Relaxed structures: Pm-3m BaSnO3(100) on I41/amd HfSiO4(110)

5 cells of BaSnO3(100) on 3 of HfSiO4(110), with [011] along [001]; the film is strained by +2.2% and −4.6% in the plane and +1.0% along its normal. The learned potential PET-MAD placed the film on the substrate, for up to three pairs of terminations. DFT then relaxed up to 6 Å on each side of the interface, with the rest of the substrate held and the rest of the film rigid, and the same atoms of each slab alone.

The interface (25 Ba, 24 Hf, 171 O, 24 Si and 25 Sn atoms), relaxed in r2SCAN+rVV10:
269
Lattice="3.2248 5.0152 0 -13.312 5.0152 0 0 0 51.84" pbc="T T F"
O -1.344 1.078 6.575
O -6.438 3.926 6.56
O -0.925 3.926 6.56
O -9.144 6.093 6.575
O -3.632 6.093 6.575
O -8.725 8.941 6.56
Si -1.143 2.507 7.357
Si -8.943 7.522 7.357
Si -3.43 7.522 7.357
Hf -10.558 5.014 7.618
Hf -5.045 5.014 7.618
Hf 0.467 5.013 7.618
O -2.492 2.213 8.309
O -5.32 2.814 8.327
O 0.192 2.814 8.327
O -10.292 7.228 8.309
O -4.78 7.228 8.309
O -7.608 7.83 8.327
O -9.127 4.593 9.014
O -3.614 4.593 9.014
O 1.898 4.593 9.014
O -11.995 5.442 9.003
O -6.482 5.442 9.003
O -0.97 5.442 9.003
Hf -3.9 2.509 9.825
Hf 1.612 2.509 9.825
Hf -6.188 7.524 9.825
Si -0.001 0.001 9.858
Si -7.801 5.016 9.858
Si -2.289 5.016 9.858
O -0.131 1.362 10.714
O -7.664 3.653 10.709
O -2.152 3.653 10.709
O -7.931 6.377 10.714
O -2.419 6.377 10.714
O -9.952 8.668 10.709
O -2.892 1.363 11.302
O -4.907 3.651 11.305
O 0.606 3.651 11.305
O -10.692 6.379 11.302
O -5.179 6.379 11.302
O -7.194 8.666 11.305
Hf -6.656 2.508 12.167
Hf -1.144 2.508 12.167
Si -10.556 5.015 12.167
Si -5.044 5.015 12.167
Si 0.469 5.015 12.167
Hf -8.944 7.523 12.167
O -11.86 4.574 13.025
O -6.348 4.574 13.025
O -0.835 4.574 13.025
O -9.252 5.457 13.025
O -3.74 5.457 13.025
O 1.773 5.457 13.025
O -5.204 2.066 13.628
O 0.308 2.066 13.628
O -2.596 2.949 13.628
O -7.491 7.081 13.628
O -10.396 7.965 13.628
O -4.883 7.965 13.628
Hf 0 0 14.486
Si -3.9 2.508 14.486
Si 1.612 2.508 14.486
Hf -7.8 5.015 14.486
Hf -2.288 5.015 14.486
Si -6.187 7.523 14.486
O -9.551 3.877 15.344
O -4.039 3.877 15.344
O 1.473 3.877 15.344
O -11.56 6.153 15.344
O -6.048 6.153 15.344
O -0.536 6.153 15.344
O -1.004 1.138 15.946
O -6.795 3.877 15.946
O -1.283 3.877 15.946
O -8.804 6.153 15.946
O -3.292 6.153 15.946
O -9.083 8.893 15.946
Si -6.656 2.508 16.804
Si -1.144 2.508 16.804
Hf -10.556 5.015 16.804
Hf -5.044 5.015 16.804
Hf 0.469 5.015 16.804
Si -8.944 7.523 16.804
O -2.448 2.066 17.662
O -5.352 2.949 17.662
O 0.16 2.949 17.662
O -10.248 7.081 17.662
O -4.735 7.081 17.662
O -7.639 7.965 17.662
O -9.104 4.574 18.264
O -3.591 4.574 18.264
O 1.921 4.574 18.264
O -12.008 5.457 18.264
O -6.496 5.457 18.264
O -0.983 5.457 18.264
Si 0 0 19.122
Hf -3.9 2.508 19.122
Hf 1.612 2.508 19.122
Si -7.8 5.015 19.122
Si -2.288 5.015 19.122
Hf -6.187 7.523 19.122
O -9.929 8.64 19.93
O -0.135 1.355 20.024
O -7.666 3.649 19.974
O -2.142 3.655 19.998
O -7.926 6.381 19.973
O -2.431 6.391 19.954
O -10.658 6.325 20.497
O -2.894 1.369 20.639
O -4.912 3.654 20.568
O -5.208 6.382 20.593
O -7.146 8.633 20.629
O 0.615 3.66 20.667
Si -10.539 5.015 21.431
Si -5.037 5.01 21.448
Hf -8.935 7.527 21.388
Hf -3.443 7.495 21.416
Hf -1.159 2.549 21.501
Si 0.449 5.032 21.539
O -11.89 4.586 22.231
O -6.361 4.58 22.29
O -9.243 5.486 22.297
O -3.732 5.456 22.279
O -0.862 4.597 22.4
O 1.755 5.502 22.426
O -10.485 7.932 22.608
O -5.274 2.093 22.84
O -4.863 8.012 22.925
O -2.623 2.899 22.967
O -7.573 7.115 23.022
O 0.248 2.203 23.117
Si -4.039 2.613 23.723
Hf -7.769 5.039 23.726
Si -11.525 7.392 23.709
Hf -13.228 5.129 23.758
Si -6.184 7.568 23.759
Hf -2.383 4.934 23.941
O -11.453 5.954 24.396
O -9.571 3.987 24.504
O -4.184 4.01 24.484
O -5.93 6.121 24.454
O 2.205 3.59 24.733
O -0.878 6.348 24.758
O -1.472 3.941 25.427
O -0.491 0.643 25.863
O -7.694 5.047 25.856
O -3.369 6.021 25.989
Sn -5.477 5.648 26.393
Sn -9.71 4.519 26.492
Sn -4.828 1.83 26.591
Sn -0.959 2.452 26.568
Sn -10.424 8.48 26.645
O -8.448 8.973 26.634
O -9.977 6.515 26.797
O -5.907 7.567 26.831
O -5.347 3.711 26.907
O 0.915 3.129 27.003
O -2.901 1.997 27.068
O -9.531 4.577 28.618
O -5.583 5.644 28.607
O -1.861 6.367 28.579
Ba -7.958 7.067 28.568
O -0.968 2.539 28.67
Ba -7.293 3.102 28.664
Ba -3.311 4.085 28.708
Ba -11.915 6.037 28.654
O -10.307 8.773 28.668
Ba 0.619 5.044 28.774
O -2.97 2.079 30.711
Sn -0.963 2.55 30.732
O -5.266 3.568 30.67
Sn -9.593 4.574 30.708
O -1.323 4.569 30.74
O -7.61 5.06 30.715
Sn -5.649 5.591 30.698
O -9.955 6.583 30.686
Sn -1.712 6.575 30.726
Sn -10.316 8.583 30.733
O -8.342 9.091 30.725
O -0.639 0.549 30.786
O 1.019 3.04 30.755
O -3.673 6.088 30.765
O -6.01 7.589 30.76
O -0.967 2.566 32.798
Ba -7.259 3.068 32.798
Ba -3.307 4.071 32.798
O -9.599 4.572 32.798
Ba 0.646 5.074 32.798
O -5.647 5.575 32.798
Ba -11.939 6.077 32.798
O -1.694 6.578 32.798
Ba -7.987 7.08 32.798
O -10.326 8.584 32.798
O -0.603 0.56 34.882
O -2.943 2.064 34.882
Sn -0.967 2.566 34.882
O 1.01 3.067 34.882
O -5.283 3.569 34.882
Sn -9.599 4.572 34.882
O -1.33 4.572 34.882
O -7.623 5.074 34.882
Sn -5.647 5.575 34.882
O -3.67 6.077 34.882
O -9.963 6.578 34.882
Sn -1.694 6.578 34.882
O -6.01 7.581 34.882
Sn -10.326 8.584 34.882
O -8.35 9.086 34.882
O -0.967 2.566 36.965
Ba -7.259 3.068 36.965
Ba -3.307 4.071 36.965
O -9.599 4.572 36.965
Ba 0.646 5.074 36.965
O -5.647 5.575 36.965
Ba -11.939 6.077 36.965
O -1.694 6.578 36.965
Ba -7.987 7.08 36.965
O -10.326 8.584 36.965
O -0.603 0.56 39.048
O -2.943 2.064 39.048
Sn -0.967 2.566 39.048
O 1.01 3.067 39.048
O -5.283 3.569 39.048
Sn -9.599 4.572 39.048
O -1.33 4.572 39.048
O -7.623 5.074 39.048
Sn -5.647 5.575 39.048
O -3.67 6.077 39.048
O -9.963 6.578 39.048
Sn -1.694 6.578 39.048
O -6.01 7.581 39.048
Sn -10.326 8.584 39.048
O -8.35 9.086 39.048
O -0.967 2.567 41.127
Ba -7.261 3.063 41.1
Ba -3.309 4.066 41.1
O -9.599 4.573 41.127
Ba 0.643 5.069 41.1
O -5.647 5.576 41.127
Ba -11.941 6.072 41.1
O -1.694 6.579 41.127
Ba -7.989 7.076 41.1
O -10.327 8.585 41.127
O -0.603 0.557 43.195
O -2.944 2.063 43.195
Sn -0.967 2.564 43.214
O 1.009 3.066 43.195
O -5.283 3.567 43.195
Sn -9.599 4.57 43.214
O -1.331 4.57 43.195
O -7.623 5.072 43.195
Sn -5.647 5.573 43.214
O -3.671 6.075 43.195
O -9.963 6.576 43.195
Sn -1.695 6.576 43.214
O -6.011 7.579 43.195
Sn -10.327 8.582 43.214
O -8.351 9.085 43.195
Ba -7.258 3.066 45.164
Ba -3.306 4.069 45.164
Ba 0.647 5.072 45.164
Ba -11.938 6.075 45.164
Ba -7.986 7.079 45.164
O -0.97 2.562 45.269
O -9.602 4.569 45.269
O -5.649 5.572 45.269
O -1.697 6.575 45.269
O -10.329 8.581 45.269

The strained slab of Pm-3m BaSnO3(100) alone (25 Ba, 75 O and 25 Sn atoms), relaxed in r2SCAN+rVV10:
125
Lattice="3.2248 5.0152 0 -13.312 5.0152 0 0 0 32" pbc="T T F"
O -0.597 0.561 6.667
O -2.935 2.067 6.668
Sn -0.959 2.568 6.693
O 1.018 3.067 6.667
O -5.274 3.571 6.667
Sn -9.591 4.574 6.693
O -1.321 4.574 6.667
O -7.614 5.073 6.668
Sn -5.639 5.577 6.693
O -3.663 6.079 6.668
O -9.952 6.581 6.667
Sn -1.686 6.58 6.693
O -6.004 7.582 6.667
Sn -10.319 8.586 6.693
O -8.342 9.09 6.668
O -0.958 2.569 8.727
Ba -7.251 3.07 8.685
Ba -3.299 4.072 8.685
O -9.591 4.574 8.727
Ba 0.653 5.075 8.685
O -5.639 5.577 8.727
Ba -11.931 6.078 8.685
O -1.686 6.58 8.727
Ba -7.979 7.081 8.685
O -10.319 8.586 8.727
O -0.594 0.563 10.799
O -2.935 2.066 10.799
Sn -0.959 2.568 10.807
O 1.017 3.071 10.799
O -5.272 3.572 10.799
Sn -9.591 4.574 10.807
O -1.324 4.574 10.799
O -7.615 5.074 10.799
Sn -5.638 5.578 10.807
O -3.663 6.082 10.799
O -9.954 6.581 10.799
Sn -1.686 6.581 10.807
O -6.004 7.584 10.799
Sn -10.318 8.587 10.807
O -8.342 9.089 10.799
O -0.958 2.569 12.878
Ba -7.251 3.071 12.878
Ba -3.298 4.074 12.878
O -9.591 4.575 12.878
Ba 0.654 5.077 12.878
O -5.638 5.578 12.878
Ba -11.931 6.08 12.878
O -1.686 6.581 12.878
Ba -7.978 7.083 12.878
O -10.318 8.588 12.878
O -0.595 0.563 14.961
O -2.935 2.068 14.961
Sn -0.958 2.569 14.961
O 1.018 3.071 14.961
O -5.274 3.572 14.961
Sn -9.591 4.575 14.961
O -1.322 4.575 14.961
O -7.614 5.077 14.961
Sn -5.638 5.578 14.961
O -3.662 6.08 14.961
O -9.954 6.581 14.961
Sn -1.686 6.581 14.961
O -6.002 7.584 14.961
Sn -10.318 8.588 14.961
O -8.342 9.089 14.961
O -0.958 2.569 17.044
Ba -7.251 3.071 17.044
Ba -3.298 4.074 17.044
O -9.591 4.575 17.044
Ba 0.654 5.077 17.044
O -5.638 5.578 17.044
Ba -11.931 6.08 17.044
O -1.686 6.581 17.044
Ba -7.978 7.083 17.044
O -10.318 8.588 17.044
O -0.595 0.563 19.127
O -2.935 2.068 19.127
Sn -0.958 2.569 19.127
O 1.018 3.071 19.127
O -5.274 3.572 19.127
Sn -9.591 4.575 19.127
O -1.322 4.575 19.127
O -7.614 5.077 19.127
Sn -5.638 5.578 19.127
O -3.662 6.08 19.127
O -9.954 6.581 19.127
Sn -1.686 6.581 19.127
O -6.002 7.584 19.127
Sn -10.318 8.588 19.127
O -8.342 9.089 19.127
O -0.959 2.57 21.206
Ba -7.253 3.067 21.18
Ba -3.301 4.07 21.18
O -9.591 4.576 21.206
Ba 0.652 5.073 21.18
O -5.638 5.579 21.206
Ba -11.933 6.076 21.18
O -1.686 6.582 21.206
Ba -7.981 7.079 21.18
O -10.318 8.588 21.206
O -0.595 0.561 23.274
O -2.935 2.066 23.274
Sn -0.959 2.567 23.294
O 1.017 3.069 23.274
O -5.275 3.57 23.274
Sn -9.591 4.573 23.294
O -1.323 4.573 23.274
O -7.615 5.075 23.274
Sn -5.639 5.576 23.294
O -3.663 6.079 23.274
O -9.955 6.579 23.274
Sn -1.686 6.579 23.294
O -6.002 7.582 23.274
Sn -10.319 8.585 23.294
O -8.343 9.088 23.274
Ba -7.25 3.07 25.244
Ba -3.297 4.073 25.244
Ba 0.655 5.076 25.244
Ba -11.93 6.079 25.244
Ba -7.977 7.082 25.244
O -0.961 2.566 25.349
O -9.593 4.572 25.349
O -5.641 5.575 25.349
O -1.689 6.578 25.349
O -10.321 8.584 25.349

The interface (25 Ba, 24 Hf, 171 O, 24 Si and 25 Sn atoms), relaxed in r2SCAN+rVV10:
269
Lattice="3.2248 5.0152 0 -13.312 5.0152 0 0 0 53.76" pbc="T T F"
O -1.344 1.078 7.148
O -6.438 3.926 7.132
O -0.925 3.926 7.132
O -9.144 6.093 7.148
O -3.632 6.093 7.148
O -8.725 8.941 7.132
Si -1.143 2.507 7.929
Si -8.943 7.522 7.929
Si -3.43 7.522 7.929
Hf -10.558 5.014 8.191
Hf -5.045 5.014 8.191
Hf 0.467 5.013 8.191
O -2.492 2.213 8.882
O -5.32 2.814 8.899
O 0.192 2.814 8.899
O -10.292 7.228 8.882
O -4.78 7.228 8.882
O -7.608 7.83 8.899
O -9.127 4.593 9.586
O -3.614 4.593 9.586
O 1.898 4.593 9.586
O -11.995 5.442 9.575
O -6.482 5.442 9.575
O -0.97 5.442 9.575
Si -0.001 0.001 10.43
Hf -3.9 2.509 10.398
Hf 1.612 2.509 10.398
Si -7.801 5.016 10.43
Si -2.289 5.016 10.43
Hf -6.188 7.524 10.398
O -0.131 1.362 11.287
O -7.664 3.653 11.282
O -2.152 3.653 11.282
O -7.931 6.377 11.287
O -2.419 6.377 11.287
O -9.952 8.668 11.282
O -2.892 1.363 11.875
O -4.907 3.651 11.878
O 0.606 3.651 11.878
O -10.692 6.379 11.875
O -5.179 6.379 11.875
O -7.194 8.666 11.878
Hf -6.656 2.508 12.74
Hf -1.144 2.508 12.74
Si -10.556 5.015 12.74
Si -5.044 5.015 12.74
Si 0.469 5.015 12.74
Hf -8.944 7.523 12.74
O -11.86 4.574 13.598
O -6.348 4.574 13.598
O -0.835 4.574 13.598
O -9.252 5.457 13.598
O -3.74 5.457 13.598
O 1.773 5.457 13.598
O -5.204 2.066 14.2
O 0.308 2.066 14.2
O -2.596 2.949 14.2
O -7.491 7.081 14.2
O -10.396 7.965 14.2
O -4.883 7.965 14.2
Hf 0 0 15.058
Si -3.9 2.508 15.058
Si 1.612 2.508 15.058
Hf -7.8 5.015 15.058
Hf -2.288 5.015 15.058
Si -6.187 7.523 15.058
O -9.551 3.877 15.916
O -4.039 3.877 15.916
O 1.473 3.877 15.916
O -11.56 6.153 15.916
O -6.048 6.153 15.916
O -0.536 6.153 15.916
O -1.004 1.138 16.518
O -6.795 3.877 16.518
O -1.283 3.877 16.518
O -8.804 6.153 16.518
O -3.292 6.153 16.518
O -9.083 8.893 16.518
Si -6.656 2.508 17.376
Si -1.144 2.508 17.376
Hf -10.556 5.015 17.376
Hf -5.044 5.015 17.376
Hf 0.469 5.015 17.376
Si -8.944 7.523 17.376
O -2.448 2.066 18.234
O -5.352 2.949 18.234
O 0.16 2.949 18.234
O -10.248 7.081 18.234
O -4.735 7.081 18.234
O -7.639 7.965 18.234
O -9.104 4.574 18.837
O -3.591 4.574 18.837
O 1.921 4.574 18.837
O -12.008 5.457 18.837
O -6.496 5.457 18.837
O -0.983 5.457 18.837
Si 0 0 19.695
Hf -3.9 2.508 19.695
Hf 1.612 2.508 19.695
Si -7.8 5.015 19.695
Si -2.288 5.015 19.695
Hf -6.187 7.523 19.695
O -0.134 1.368 20.56
O -7.659 3.65 20.555
O -2.154 3.647 20.559
O -7.941 6.381 20.555
O -2.427 6.38 20.558
O -9.948 8.666 20.558
O -2.901 1.364 21.163
O -4.918 3.658 21.155
O 0.614 3.651 21.164
O -10.682 6.372 21.155
O -5.202 6.385 21.16
O -7.173 8.66 21.16
Hf -6.655 2.514 22.031
Hf -1.144 2.507 22.031
Si -10.521 5.011 22.012
Si -5.08 5.019 22.012
Si 0.469 5.015 22.021
Hf -8.945 7.516 22.03
O -11.851 4.583 22.846
O -0.87 4.578 22.849
O -3.749 5.447 22.846
O 1.808 5.452 22.85
O -6.382 4.586 22.881
O -9.218 5.444 22.88
O -5.245 2.16 23.531
O -7.543 7.174 23.528
O -10.354 7.871 23.531
O -4.832 7.87 23.529
O 0.271 2.222 23.565
O -2.559 2.793 23.564
Hf -2.358 4.976 24.234
Hf -13.24 5.054 24.236
Hf -7.801 5.014 24.347
Si -6.188 7.521 24.421
Si -3.909 2.432 24.5
Si 1.622 2.584 24.499
O -9.328 3.918 25.231
O -6.275 6.11 25.231
O -3.79 3.873 25.272
O 1.839 4.032 25.254
O -0.902 5.998 25.253
O -11.807 6.158 25.271
O -7.81 5.018 27.633
O -3.778 6.05 27.743
O -8.62 8.998 27.741
O -3.062 2.053 27.828
O 0.749 2.966 27.826
Ba -5.363 3.57 27.838
Ba -10.259 6.466 27.839
Ba -6.199 7.524 27.848
Ba -0.849 0.475 27.941
Ba -1.465 4.541 27.941
O -7.45 3.031 29.811
O -9.795 4.519 29.777
Sn -7.811 5.017 29.758
O -5.828 5.515 29.779
Sn -3.841 6.05 29.802
O -8.172 7.004 29.811
Sn -8.557 9 29.801
Sn -3.12 2.029 29.862
Sn 0.809 2.989 29.861
O -3.478 4.046 29.866
O 0.457 5.017 29.873
O -12.146 5.987 29.865
O -1.869 6.553 29.865
O -10.529 8.495 29.864
O -1.156 2.509 29.955
Ba -0.789 0.491 31.947
O -3.148 2.009 31.931
O 0.838 3.009 31.931
Ba -5.479 3.53 31.923
Ba -1.522 4.528 31.947
O -7.812 5.017 31.888
O -3.873 6.041 31.901
Ba -10.144 6.504 31.923
Ba -6.199 7.525 31.919
O -8.525 9.009 31.901
Sn -3.132 2.008 33.988
O -1.155 2.509 33.988
O -7.448 3.011 33.988
Sn 0.821 3.011 33.988
O -3.495 4.014 33.988
O -9.788 4.515 33.988
Sn -7.811 5.017 33.988
O 0.457 5.017 33.988
O -5.835 5.518 33.988
O -12.128 6.02 33.988
Sn -3.859 6.02 33.988
O -1.883 6.521 33.988
O -8.175 7.023 33.988
O -10.515 8.527 33.988
Sn -8.539 9.029 33.988
Ba -0.792 0.503 36.072
O -3.132 2.008 36.072
O 0.821 3.011 36.072
Ba -5.472 3.512 36.072
Ba -1.519 4.515 36.072
O -7.811 5.017 36.072
O -3.859 6.02 36.072
Ba -10.152 6.521 36.072
Ba -6.199 7.524 36.072
O -8.539 9.029 36.072
Sn -3.132 2.008 38.155
O -1.155 2.509 38.155
O -7.448 3.011 38.155
Sn 0.821 3.011 38.155
O -3.495 4.014 38.155
O -9.788 4.515 38.155
Sn -7.811 5.017 38.155
O 0.457 5.017 38.155
O -5.835 5.518 38.155
O -12.128 6.02 38.155
Sn -3.859 6.02 38.155
O -1.883 6.521 38.155
O -8.175 7.023 38.155
O -10.515 8.527 38.155
Sn -8.539 9.029 38.155
Ba -0.792 0.503 40.238
O -3.132 2.008 40.238
O 0.821 3.011 40.238
Ba -5.472 3.512 40.238
Ba -1.519 4.515 40.238
O -7.811 5.017 40.238
O -3.859 6.02 40.238
Ba -10.152 6.521 40.238
Ba -6.199 7.524 40.238
O -8.539 9.029 40.238
Sn -3.131 2.006 42.309
O -1.155 2.509 42.316
O -7.447 3.01 42.315
Sn 0.821 3.01 42.309
O -3.495 4.013 42.315
O -9.788 4.515 42.316
Sn -7.811 5.016 42.309
O 0.457 5.016 42.315
O -5.835 5.518 42.316
O -12.127 6.019 42.315
Sn -3.859 6.019 42.309
O -1.883 6.521 42.316
O -8.175 7.022 42.315
O -10.515 8.527 42.316
Sn -8.539 9.028 42.309
Ba -0.794 0.498 44.439
O -3.132 2.006 44.389
O 0.82 3.009 44.389
Ba -5.473 3.508 44.439
Ba -1.521 4.511 44.439
O -7.812 5.015 44.389
O -3.86 6.018 44.389
Ba -10.153 6.517 44.439
Ba -6.201 7.52 44.439
O -8.539 9.027 44.389
Sn -3.133 2.004 46.431
Sn 0.82 3.007 46.431
Sn -7.813 5.013 46.431
Sn -3.86 6.016 46.431
Sn -8.54 9.025 46.431
O -1.156 2.505 46.459
O -7.448 3.007 46.461
O -3.495 4.01 46.461
O -9.789 4.511 46.459
O 0.457 5.013 46.461
O -5.836 5.514 46.459
O -12.127 6.016 46.461
O -1.884 6.517 46.459
O -8.175 7.019 46.461
O -10.516 8.523 46.459

The strained slab of Pm-3m BaSnO3(100) alone (25 Ba, 75 O and 25 Sn atoms), relaxed in r2SCAN+rVV10:
125
Lattice="3.2248 5.0152 0 -13.312 5.0152 0 0 0 32" pbc="T T F"
O -3.132 2.007 6.655
O 0.82 3.01 6.655
O -7.812 5.016 6.655
O -3.86 6.019 6.655
O -8.54 9.028 6.655
Ba -0.792 0.502 6.763
Ba -5.472 3.512 6.763
Ba -1.519 4.515 6.763
Ba -10.152 6.521 6.763
Ba -6.199 7.524 6.763
Sn -3.132 2.007 8.705
O -1.156 2.509 8.73
O -7.448 3.01 8.73
Sn 0.82 3.01 8.705
O -3.496 4.013 8.73
O -9.788 4.515 8.73
Sn -7.812 5.016 8.705
O 0.457 5.016 8.73
O -5.836 5.518 8.73
O -12.128 6.019 8.73
Sn -3.86 6.019 8.705
O -1.884 6.521 8.73
O -8.175 7.022 8.73
O -10.516 8.527 8.73
Sn -8.54 9.028 8.705
Ba -0.792 0.503 10.815
O -3.132 2.008 10.799
O 0.821 3.011 10.799
Ba -5.472 3.512 10.815
Ba -1.52 4.515 10.815
O -7.812 5.017 10.799
O -3.859 6.02 10.799
Ba -10.152 6.521 10.815
Ba -6.2 7.524 10.815
O -8.539 9.029 10.799
Sn -3.132 2.008 12.874
O -1.155 2.51 12.874
O -7.448 3.011 12.874
Sn 0.821 3.011 12.874
O -3.495 4.014 12.874
O -9.788 4.516 12.874
Sn -7.811 5.017 12.874
O 0.457 5.017 12.874
O -5.835 5.519 12.874
O -12.127 6.02 12.874
Sn -3.859 6.02 12.874
O -1.883 6.522 12.874
O -8.175 7.023 12.874
O -10.515 8.528 12.874
Sn -8.539 9.03 12.874
Ba -0.792 0.504 14.957
O -3.132 2.008 14.957
O 0.821 3.011 14.957
Ba -5.471 3.513 14.957
Ba -1.519 4.516 14.957
O -7.811 5.017 14.957
O -3.859 6.02 14.957
Ba -10.151 6.522 14.957
Ba -6.199 7.525 14.957
O -8.539 9.03 14.957
Sn -3.132 2.008 17.041
O -1.155 2.51 17.041
O -7.448 3.011 17.041
Sn 0.821 3.011 17.041
O -3.495 4.014 17.041
O -9.788 4.516 17.041
Sn -7.811 5.017 17.041
O 0.457 5.017 17.041
O -5.835 5.519 17.041
O -12.127 6.02 17.041
Sn -3.859 6.02 17.041
O -1.883 6.522 17.041
O -8.175 7.023 17.041
O -10.515 8.528 17.041
Sn -8.539 9.03 17.041
Ba -0.792 0.504 19.124
O -3.132 2.008 19.124
O 0.821 3.011 19.124
Ba -5.471 3.513 19.124
Ba -1.519 4.516 19.124
O -7.811 5.017 19.124
O -3.859 6.02 19.124
Ba -10.151 6.522 19.124
Ba -6.199 7.525 19.124
O -8.539 9.03 19.124
Sn -3.131 2.007 21.194
O -1.155 2.51 21.202
O -7.447 3.01 21.2
Sn 0.821 3.01 21.194
O -3.495 4.013 21.2
O -9.787 4.516 21.202
Sn -7.811 5.016 21.194
O 0.457 5.016 21.2
O -5.835 5.519 21.202
O -12.127 6.019 21.2
Sn -3.859 6.019 21.194
O -1.883 6.522 21.202
O -8.175 7.022 21.2
O -10.515 8.528 21.202
Sn -8.539 9.028 21.194
Ba -0.793 0.499 23.325
O -3.132 2.006 23.275
O 0.82 3.009 23.275
Ba -5.473 3.508 23.325
Ba -1.521 4.511 23.325
O -7.812 5.015 23.275
O -3.859 6.018 23.275
Ba -10.153 6.517 23.325
Ba -6.201 7.52 23.325
O -8.539 9.028 23.275
Sn -3.133 2.005 25.317
O -1.156 2.505 25.345
O -7.448 3.007 25.347
Sn 0.82 3.008 25.317
O -3.495 4.01 25.347
O -9.788 4.512 25.345
Sn -7.813 5.014 25.317
O 0.457 5.014 25.347
O -5.836 5.515 25.345
O -12.127 6.016 25.347
Sn -3.86 6.017 25.317
O -1.884 6.518 25.345
O -8.175 7.02 25.347
O -10.516 8.524 25.345
Sn -8.54 9.026 25.317
